Relaxed structures from a DFT study of randomly placed P atoms on Si sites in NiSi2 (Fm-3m); 12.1 per 100 lattice sites, or 18% of the Si sites

They can include metastable forms, forms that only their symmetry keeps from distorting, and reference structures, such as a clean host or a free molecule. Many lattices were held, and may come from another functional. Learned potentials proposed many of the starting structures, and made any amorphous part.

A periodic cell (69 Ni, 25 P and 113 Si atoms), relaxed in PBEsol with the lattice free:
207
Lattice="5.4102 -8.1384 8.132 -10.822 -8.1379 -2.7089 8.0704 -8.0975 -10.7719" pbc="T T T"
Si -1.39 -14.897 -12.126
Ni -0.049 -16.27 -10.778
Ni -2.748 -13.561 -10.775
Ni 2.654 -13.537 -10.801
Ni 5.352 -10.823 -10.733
Si 1.303 -14.893 -9.456
P -1.392 -17.619 -9.426
Si 1.356 -17.577 -9.415
Si -4.102 -14.913 -9.442
Si -1.399 -14.907 -9.423
Si 4.011 -14.862 -9.393
P -1.402 -12.193 -9.437
Si 1.353 -12.165 -9.436
Si 3.992 -12.226 -9.405
P 6.665 -12.165 -9.373
P 4.018 -9.437 -9.425
Si 6.779 -9.441 -9.413
Ni -0.022 -18.945 -8.11
Ni -2.769 -16.269 -8.091
Ni 2.667 -16.222 -8.055
Ni -5.456 -13.542 -8.113
Ni -0.041 -13.521 -8.097
Ni -2.743 -10.837 -8.085
Ni 2.692 -10.781 -8.086
Ni 8.111 -10.838 -8.06
Ni 5.363 -8.091 -8.087
Ni 5.378 -13.533 -8.01
Si -4.102 -14.866 -6.762
Si -1.423 -14.898 -6.757
Si -6.798 -12.186 -6.776
Si -4.101 -12.183 -6.764
Si 1.326 -12.139 -6.778
Si 6.695 -9.479 -6.777
P 1.309 -20.256 -6.737
Si -1.364 -17.608 -6.732
Si 1.313 -17.6 -6.725
Si 4.023 -17.628 -6.746
P 1.25 -14.864 -6.724
P 4.067 -14.895 -6.686
Si 6.737 -14.903 -6.669
Si -1.372 -12.164 -6.714
Si 6.756 -12.184 -6.657
Si 9.426 -12.24 -6.664
Si 4.028 -12.126 -6.704
Si -4.072 -9.475 -6.723
Si -1.377 -9.489 -6.732
Si 1.339 -9.465 -6.711
Si 4.042 -9.456 -6.686
Si 4.018 -6.755 -6.737
Ni 2.679 -18.98 -5.394
Ni -0.062 -16.232 -5.388
Ni -2.743 -13.527 -5.431
Ni 2.671 -13.527 -5.388
Ni -5.443 -10.82 -5.418
Ni -0.023 -10.809 -5.367
Ni -2.717 -8.124 -5.396
Ni 2.672 -8.098 -5.374
Ni 5.364 -16.264 -5.327
Ni 8.058 -13.579 -5.31
Ni 5.399 -10.808 -5.345
Si 1.322 -17.6 -4.066
Si -4.08 -14.89 -4.071
Si -1.392 -14.844 -4.056
P -6.765 -12.193 -4.059
Si -4.055 -12.166 -4.086
Si -9.467 -9.499 -4.076
Si -4.085 -9.474 -4.053
Si -4.079 -6.755 -4.093
Si 4.006 -20.354 -4.038
Si 1.331 -20.329 -3.999
Si 6.711 -20.323 -4.002
P -1.384 -17.574 -4.014
P 4.007 -17.64 -4.005
Si 6.74 -17.608 -3.983
Si 9.429 -17.631 -4.02
Si 1.337 -14.951 -3.994
P 12.195 -14.95 -4.014
Si 6.682 -14.911 -3.961
P 9.395 -14.912 -3.99
Si 4.014 -14.846 -3.953
Si -1.4 -12.187 -4.044
P 1.327 -12.188 -4.043
Si 4.062 -12.191 -4.041
Si 6.739 -12.199 -3.997
Si 9.409 -12.137 -4.013
Si -1.36 -9.452 -4.03
Si 3.99 -9.47 -4.018
P 6.741 -9.467 -3.993
Si -6.761 -9.438 -4.05
Si 1.325 -9.44 -4.017
Si -1.382 -6.788 -4.016
Si 1.338 -6.758 -4.004
Si 4.025 -6.745 -4.038
Si 1.321 -4.052 -4.021
Ni -0.043 -18.967 -2.695
Ni 5.371 -18.982 -2.651
Ni -2.735 -16.23 -2.665
Ni -5.432 -13.529 -2.708
Ni 0.006 -13.525 -2.696
Ni 10.812 -13.534 -2.681
Ni -8.1 -10.832 -2.743
Ni -2.71 -10.791 -2.721
Ni 2.653 -10.836 -2.677
Ni -10.783 -8.131 -2.717
Ni -5.415 -8.102 -2.7
Ni -0.014 -8.108 -2.657
Ni 5.36 -8.089 -2.707
Ni -2.735 -5.426 -2.69
Ni 2.682 -5.406 -2.676
Ni 2.699 -16.276 -2.634
Ni 8.072 -16.258 -2.642
Ni 5.392 -13.531 -2.61
Ni 8.1 -10.804 -2.636
P -4.053 -12.148 -1.36
Si -1.335 -12.141 -1.374
Si -9.452 -9.486 -1.405
Si -6.756 -9.496 -1.364
Si -1.384 -4.059 -1.357
Si 1.292 -4.036 -1.369
Si 1.28 -20.34 -1.327
Si -1.385 -17.636 -1.284
P 1.33 -17.637 -1.323
Si 6.697 -17.608 -1.302
P -4.146 -14.897 -1.343
P -1.31 -14.898 -1.338
Si 1.376 -14.863 -1.324
Si 4.046 -14.942 -1.281
Si 6.745 -14.92 -1.275
Si 9.446 -14.855 -1.297
Si 12.14 -14.884 -1.286
Si -6.774 -12.184 -1.325
Si 1.308 -12.191 -1.278
P 3.978 -12.171 -1.313
P 6.795 -12.168 -1.293
Si 9.476 -12.213 -1.329
Si -4.06 -9.465 -1.347
Si -1.369 -9.476 -1.326
Si 1.32 -9.482 -1.326
Si 4.029 -9.462 -1.346
Si 6.692 -9.418 -1.305
Si -6.806 -6.795 -1.348
P -4.066 -6.783 -1.345
Si 4.035 -6.782 -1.33
Si -1.335 -6.745 -1.315
Si 1.334 -6.744 -1.313
Si -4.07 -4.029 -1.34
Si 4.071 -17.581 -1.248
Ni 0.027 -16.263 0.031
Ni -2.724 -13.548 -0.007
Ni -5.398 -10.828 0.01
Ni -0.006 -10.807 0.046
Ni 5.363 -10.848 0.041
Ni -2.714 -8.116 0.014
Ni 2.664 -8.131 0.002
Ni -0.014 -5.397 0.032
Ni 5.408 -16.251 0.101
Ni 2.708 -13.538 0.058
Ni 8.098 -13.538 0.066
Si -6.763 -12.211 1.308
P -1.369 -12.211 1.339
Si 3.997 -9.494 1.341
Si 4.035 -6.79 1.343
P 1.429 -4.056 1.343
Si -1.37 -17.614 1.364
Si -4.066 -14.917 1.371
Si -1.366 -14.935 1.37
Si 1.349 -14.905 1.371
Si 4.043 -14.896 1.411
Si 6.744 -14.891 1.414
Si -4.09 -12.212 1.384
Si 1.372 -12.175 1.392
Si 4.051 -12.197 1.443
Si 6.72 -12.229 1.432
Si 9.436 -12.171 1.385
Si -4.052 -9.484 1.365
Si 1.342 -9.484 1.391
P 6.748 -9.536 1.368
Si -1.367 -9.445 1.366
Si -1.357 -6.794 1.382
Si 1.323 -6.804 1.37
Ni -2.705 -16.258 2.74
Ni -5.419 -13.56 2.712
Ni -0.011 -13.546 2.701
Ni -2.688 -10.858 2.694
Ni 5.395 -8.154 2.705
Ni -0.016 -8.147 2.733
Ni 2.7 -5.448 2.685
Ni 5.385 -13.577 2.791
Ni 8.074 -10.862 2.761
Ni 2.683 -10.838 2.761
Si -4.018 -12.224 4.046
Si 1.359 -6.793 4.046
Si 4.053 -6.756 4.03
Si -4.043 -14.91 4.06
Si -1.344 -14.905 4.063
Si -1.355 -12.209 4.091
Si 1.328 -12.208 4.083
Si 4.023 -12.23 4.107
Si -1.367 -9.509 4.076
Si 1.305 -9.491 4.091
P 4.049 -9.482 4.062
Si 6.771 -9.479 4.118
Ni -2.698 -13.586 5.412
Ni -0.024 -10.863 5.424
Ni 5.358 -10.831 5.426
Ni 2.705 -8.158 5.408
Si 4.042 -9.514 6.836

A periodic cell (69 Ni, 25 P and 113 Si atoms), relaxed in PBEsol with the lattice free:
207
Lattice="8.1229 8.1393 -5.4123 -10.8017 8.1122 -2.7033 0.0042 8.11 13.4933" pbc="T T T"
Si -4.022 14.915 -6.779
Si -1.315 14.914 -6.791
Ni -2.635 13.597 -5.453
Ni 0.033 10.865 -5.406
P -3.97 12.249 -4.155
Si 4.068 6.782 -4.072
P -1.291 9.536 -4.051
Si 4.066 9.501 -4.065
Si 6.777 9.482 -4.068
Si -1.317 12.231 -4.073
Si 1.38 12.2 -4.058
Si 4.037 12.192 -4.061
Si -4.012 14.914 -4.096
Si -1.322 14.919 -4.059
Si 1.367 14.904 -4.066
P -4.111 9.417 -4.038
Si 1.379 9.475 -4.05
P -6.784 12.092 -4.03
Ni 2.751 5.408 -2.658
Ni -5.442 8.074 -2.69
Ni 0.004 8.114 -2.729
Ni 5.431 8.158 -2.737
Ni -8.137 10.775 -2.708
Ni -2.692 10.842 -2.738
Ni 2.709 10.843 -2.692
Ni -5.394 13.485 -2.724
Ni 0.03 13.549 -2.719
Ni -2.693 16.272 -2.745
P -4.061 14.864 -1.46
Si -1.366 4.022 -1.408
Si -4.05 4.062 -1.366
P -1.436 6.775 -1.352
P 1.34 6.765 -1.364
P 4.146 6.812 -1.36
Si -6.764 9.455 -1.354
Si -1.36 9.509 -1.37
Si 1.348 9.48 -1.366
Si 4.068 9.497 -1.352
Si 6.766 9.519 -1.398
Si -1.327 12.183 -1.384
Si 1.357 12.189 -1.356
Si -1.325 14.909 -1.378
Si -1.322 17.624 -1.406
Si 1.313 4.031 -1.35
Si -6.765 6.75 -1.347
Si -4.067 6.755 -1.346
Si -4.054 9.434 -1.335
Si -9.457 9.465 -1.347
P -4.072 12.108 -1.344
Si -6.797 12.155 -1.329
Si 4.079 12.183 -1.34
Si 1.367 14.86 -1.347
P -4.024 17.634 -1.333
Ni -2.713 13.509 -0.059
Ni -2.716 2.689 -0.013
Ni -5.415 5.408 -0.01
Ni -0.042 5.411 -0.032
Ni -8.108 8.101 -0.009
Ni -2.729 8.129 0.038
Ni 2.724 8.105 -0.025
Ni -5.414 10.797 -0.002
Ni 5.403 10.815 0.029
Ni 0.024 10.859 -0.016
Ni 2.71 13.52 0.007
Ni -5.394 16.233 -0.017
Ni 0.049 16.257 -0.036
Ni -2.676 18.959 0.029
P -1.354 4.025 1.337
Si 1.358 4.079 1.302
P -1.362 6.766 1.349
Si -9.454 9.453 1.336
Si -6.763 9.467 1.314
P -1.338 9.534 1.321
Si 1.392 9.473 1.318
Si 4.032 9.452 1.345
Si -4.046 12.144 1.349
Si -6.708 12.188 1.341
Si -1.356 12.221 1.317
Si 1.363 12.174 1.349
Si -6.76 14.881 1.327
Si -1.319 14.869 1.271
Si 1.368 14.908 1.34
Si 1.433 17.614 1.321
Si -1.308 20.345 1.331
Si 4.039 6.733 1.363
Si -4.092 6.765 1.374
Si 1.365 6.761 1.355
Si -4.098 9.463 1.37
P -9.463 12.191 1.362
Si 4.058 12.169 1.362
Si 6.777 12.193 1.37
P -4.019 14.899 1.37
Si 4.05 14.875 1.353
Si -4.057 17.608 1.387
P -1.322 17.579 1.355
Ni 0.011 2.71 2.69
Ni -2.726 5.391 2.71
Ni 2.687 5.407 2.722
Ni -5.446 8.115 2.722
Ni -0.001 8.173 2.664
Ni -8.084 10.843 2.666
Ni -2.68 10.827 2.687
Ni 2.715 10.818 2.703
Ni 0.014 13.533 2.661
Ni 5.385 13.516 2.742
Ni -5.372 13.556 2.684
Ni -2.674 16.239 2.723
Ni 2.761 16.247 2.691
Ni -5.39 18.95 2.72
Ni 0.032 18.972 2.673
Ni -2.674 21.657 2.701
P -1.327 6.765 4.039
Si 1.369 6.827 4.011
Si -3.991 9.446 4.041
P -6.768 9.492 4.037
Si 1.355 9.48 4.035
Si 4.087 9.478 4.037
Si -6.728 12.224 4.014
Si -4.024 12.193 4.02
Si -1.328 12.16 4.032
Si 1.362 12.193 4.012
Si -6.703 14.9 4.031
P -1.314 14.891 4.041
Si 1.408 14.855 4.012
P 1.371 17.6 4.016
Si -4.028 20.309 4.039
Si -1.326 20.294 4.03
Si -1.38 4.032 4.111
Si -4.086 6.752 4.058
Si -1.334 9.495 4.087
Si -9.443 12.142 4.087
Si 4.05 12.169 4.071
Si 6.768 12.177 4.07
Si -4.05 14.895 4.064
Si 4.058 14.889 4.074
Si 6.777 14.885 4.061
Si -6.732 17.599 4.054
Si -4.027 17.596 4.052
Si -1.353 17.636 4.069
Ni 0.016 5.416 5.432
Ni -2.699 8.091 5.43
Ni 2.749 8.152 5.383
Ni -5.362 10.838 5.351
Ni 0.031 10.845 5.391
Ni -8.067 13.549 5.388
Ni -2.692 13.538 5.391
Ni 2.732 13.52 5.418
Ni -5.385 16.251 5.401
Ni 0.03 16.265 5.379
Ni 5.447 16.253 5.388
Ni -2.7 18.979 5.394
Ni 2.725 18.96 5.367
Ni 0.026 21.657 5.36
P 1.42 6.775 6.726
Si -4.043 9.463 6.733
Si -1.326 9.492 6.735
Si 1.37 9.471 6.744
Si -6.741 12.164 6.711
Si -4.032 12.178 6.713
Si -1.353 12.183 6.726
Si -6.734 14.888 6.731
Si -4.029 14.898 6.744
Si -1.342 14.9 6.747
P 1.374 14.947 6.733
Si 4.108 14.896 6.742
Si 6.777 14.897 6.741
Si -6.737 17.587 6.749
Si -4.026 17.602 6.73
Si -1.33 17.609 6.714
Si 4.07 17.601 6.72
Si -4.028 20.313 6.736
Si -1.311 20.311 6.721
Si 1.372 20.307 6.717
P -1.41 6.725 6.822
P 1.383 12.122 6.752
Si 4.096 12.184 6.768
Si -9.445 14.866 6.763
Si 1.38 17.626 6.758
Ni -5.395 13.519 8.047
Ni 0.009 8.104 8.104
Ni -2.692 10.829 8.074
Ni 2.719 10.82 8.118
Ni 0.057 13.501 8.068
Ni 5.441 13.545 8.092
Ni -8.088 16.216 8.09
Ni -2.696 16.249 8.09
Ni 2.741 16.257 8.081
Ni -5.395 18.918 8.075
Si 1.367 9.447 9.432
Si -4.001 9.47 9.441
Si -1.346 9.451 9.417
Si -6.739 12.194 9.418
Si -4.059 12.162 9.413
Si -1.317 12.154 9.411
Si 4.081 12.185 9.436
P -1.325 14.814 9.364
Si -9.444 14.876 9.441
Si -6.745 14.851 9.425
Si -4.081 14.855 9.429
Si -6.77 17.548 9.447
Si 1.39 12.186 9.491
Si 1.427 14.867 9.45
Ni -2.718 13.497 10.745
Ni 0.009 10.785 10.755
Si -1.341 9.475 12.137
Si 1.344 9.452 12.125
Ni 0.004 8.12 13.48

A periodic cell (69 Ni, 25 P and 113 Si atoms), relaxed in PBEsol with the lattice free:
207
Lattice="-2.6993 -13.468 -0.0125 -10.8503 2.6967 -8.1301 5.4225 -2.7107 -13.5513" pbc="T T T"
Si -6.759 -6.708 -20.363
Si -4.059 -1.367 -20.375
Si -6.771 -12.174 -20.331
P -6.798 -9.433 -20.348
Si -6.76 -4.034 -20.318
Ni -5.411 -13.505 -18.976
Ni -8.135 -10.803 -18.986
Ni -5.457 -8.103 -18.964
Ni -5.389 -2.701 -18.981
Si -9.482 -12.133 -17.658
Si -4.083 -12.159 -17.597
Si -6.761 -12.101 -17.633
Si -6.791 -9.477 -17.571
Si -4.088 -9.45 -17.633
P -6.785 -6.753 -17.609
Si -4.072 -6.777 -17.609
P -1.374 -6.774 -17.555
Si -4.049 -4.104 -17.628
Si -6.744 -4.002 -17.607
Si -1.353 -4.034 -17.631
P -4.06 -1.372 -17.612
Si -1.32 -1.382 -17.631
Si -6.816 -1.347 -17.641
Ni -2.704 -13.512 -16.279
Ni 0.002 -10.809 -16.264
Ni -5.425 -5.394 -16.272
Ni -0.012 -5.407 -16.262
Ni -2.704 -2.715 -16.265
Ni -5.421 -0.014 -16.305
Ni -5.426 -10.799 -16.233
Ni -8.135 -8.105 -16.248
Ni -2.708 -8.12 -16.232
Ni -8.131 -2.665 -16.234
Si -9.481 -12.138 -14.993
Si 1.374 -9.417 -14.952
P -9.504 -6.695 -14.973
Si 1.364 -4.065 -14.95
Si -1.332 -14.844 -14.934
Si -6.776 -12.166 -14.908
Si -4.073 -12.194 -14.94
Si -1.405 -12.14 -14.912
P 1.383 -12.135 -14.928
Si -9.492 -9.464 -14.922
P -4.079 -9.453 -14.897
Si -1.322 -9.471 -14.893
Si -6.808 -9.438 -14.891
Si -1.351 -6.767 -14.872
Si -6.749 -6.746 -14.88
Si -4.068 -6.724 -14.911
Si 1.373 -6.739 -14.908
Si -6.798 -4.067 -14.899
Si -4.065 -4.063 -14.925
Si -1.352 -4.058 -14.919
Si -4.066 -1.365 -14.921
Si -1.353 -1.386 -14.894
Si -6.761 -1.347 -14.912
Ni -5.409 -13.516 -13.557
Ni 0.012 -13.488 -13.597
Ni -8.159 -10.819 -13.589
Ni -2.757 -10.796 -13.559
Ni 2.71 -10.776 -13.572
Ni 0.025 -8.101 -13.576
Ni -2.7 -5.396 -13.566
Ni -5.413 -2.727 -13.581
Ni 0.026 -2.733 -13.571
Ni -8.133 0.016 -13.582
Ni -5.386 -8.103 -13.538
Ni -8.141 -5.39 -13.526
Ni 2.725 -5.383 -13.546
Si -1.352 -14.776 -12.234
Si 1.378 -14.825 -12.241
Si 1.325 -12.158 -12.181
P -9.485 -12.138 -12.215
Si -6.772 -12.113 -12.209
P -4.099 -12.13 -12.202
Si -1.323 -12.116 -12.239
Si -6.772 -9.488 -12.24
Si -9.461 -9.418 -12.2
Si -1.397 -9.437 -12.24
P 1.381 -9.43 -12.19
P -6.728 -6.769 -12.196
Si -4.015 -6.751 -12.195
Si -1.309 -6.732 -12.221
Si 1.37 -6.745 -12.208
Si -4.068 -4.089 -12.209
P 1.367 -4.054 -12.203
P -9.522 -3.992 -12.206
Si -6.752 -4.039 -12.202
Si -1.382 -4.048 -12.198
Si 4.114 -4.046 -12.199
Si -6.82 -1.406 -12.228
P -4.079 -1.374 -12.215
Si -1.314 -1.403 -12.202
Si -9.454 -1.302 -12.193
Si -4.041 -9.391 -12.132
P -9.511 -6.809 -12.1
Ni -2.708 -13.452 -10.868
Ni -10.836 -10.787 -10.86
Ni -0.015 -10.784 -10.862
Ni -5.405 -5.417 -10.852
Ni 2.707 -2.678 -10.875
Ni -5.456 -0.052 -10.874
Ni -5.418 -10.783 -10.839
Ni -8.093 -8.12 -10.795
Ni 2.76 -8.073 -10.834
Ni -2.663 -8.036 -10.826
Ni -10.851 -5.389 -10.832
Ni 0.013 -5.343 -10.836
Ni -8.151 -2.711 -10.836
Ni -2.734 -2.702 -10.847
Si -6.795 -12.18 -9.543
Si -4.054 -12.117 -9.473
Si -1.352 -12.132 -9.515
Si 1.37 -12.116 -9.517
P -1.332 -9.453 -9.492
Si -12.175 -9.422 -9.504
Si -9.511 -9.443 -9.475
P -6.75 -9.449 -9.468
Si -4.046 -9.422 -9.508
Si 1.355 -9.449 -9.477
Si -9.469 -6.74 -9.454
Si -4.085 -6.742 -9.47
P 1.417 -6.718 -9.492
P -1.392 -6.64 -9.476
Si -6.792 -4.07 -9.529
Si -4.087 -4.043 -9.507
Si -1.362 -3.994 -9.496
Si -6.798 -1.368 -9.506
Si -4.091 -1.361 -9.467
Si -9.494 -1.346 -9.505
Si -1.38 -1.33 -9.511
Si 1.346 -1.338 -9.523
Si -9.483 1.335 -9.505
Si -6.769 1.33 -9.48
Si -6.767 -6.718 -9.429
Si -9.496 -4.042 -9.446
Si 1.361 -3.991 -9.448
Ni 0.01 -13.479 -8.188
Ni -5.445 -2.714 -8.156
Ni -8.138 -0.011 -8.15
Ni -10.827 2.689 -8.158
Ni -8.151 -10.788 -8.134
Ni -2.657 -10.766 -8.138
Ni -10.832 -8.08 -8.118
Ni -5.42 -8.084 -8.102
Ni -0.009 -8.021 -8.14
Ni -8.144 -5.387 -8.095
Ni -2.736 -5.347 -8.134
Ni -10.832 -2.654 -8.134
Ni -0.008 -2.646 -8.142
Ni -2.733 -0.041 -8.138
P -3.99 -12.184 -6.875
P -6.799 -12.124 -6.803
Si -1.291 -12.101 -6.796
Si -9.488 -9.441 -6.777
P -4.035 -9.39 -6.775
Si -1.339 -9.382 -6.754
Si -6.796 -6.787 -6.752
Si -4.091 -6.688 -6.777
Si 1.347 -6.688 -6.751
Si -9.536 -4.042 -6.764
P -6.785 -4.042 -6.814
Si -4.062 -4.037 -6.769
Si -1.351 -4.021 -6.815
Si 1.345 -4.011 -6.783
Si -9.466 -1.353 -6.767
Si -4.077 -1.403 -6.781
Si -1.358 -1.355 -6.772
Si -6.781 -1.339 -6.794
Si 1.364 -1.325 -6.785
Si -6.806 1.335 -6.782
Si -6.81 -9.425 -6.731
Si -9.476 -6.739 -6.743
Si -1.363 -6.689 -6.747
Ni -2.669 -13.451 -5.456
Ni -5.404 -10.797 -5.438
Ni 0.034 -10.762 -5.433
Ni -8.16 -8.114 -5.381
Ni -2.744 -8.03 -5.421
Ni -5.456 -5.398 -5.408
Ni -0.011 -5.321 -5.403
Ni -8.122 -2.712 -5.423
Ni -2.699 -2.706 -5.422
Ni -5.423 -0.015 -5.446
Si -6.784 -12.133 -4.072
Si -1.299 -12.111 -4.084
Si -6.751 -9.465 -4.077
Si -4.064 -9.413 -4.086
Si -1.376 -9.415 -4.089
Si -4.082 -6.714 -4.058
Si -1.38 -6.749 -4.069
Si -4.076 -4.045 -4.068
P -1.364 -4.016 -4.058
Si -4.066 -1.353 -4.086
Si -1.345 -1.333 -4.084
Si 1.324 -1.334 -4.083
P -4.04 -12.12 -4.045
Si -6.794 -6.784 -4.039
Ni -2.677 -10.782 -2.718
Ni -2.69 -5.363 -2.716
Ni -0.004 -2.69 -2.71
Ni -2.712 -0.015 -2.723
Si -4.051 -12.154 -1.361
Si -1.325 -9.427 -1.379
Si -1.341 -6.722 -1.365
Si -1.352 -1.345 -1.364
Si -1.351 -4.021 -1.319
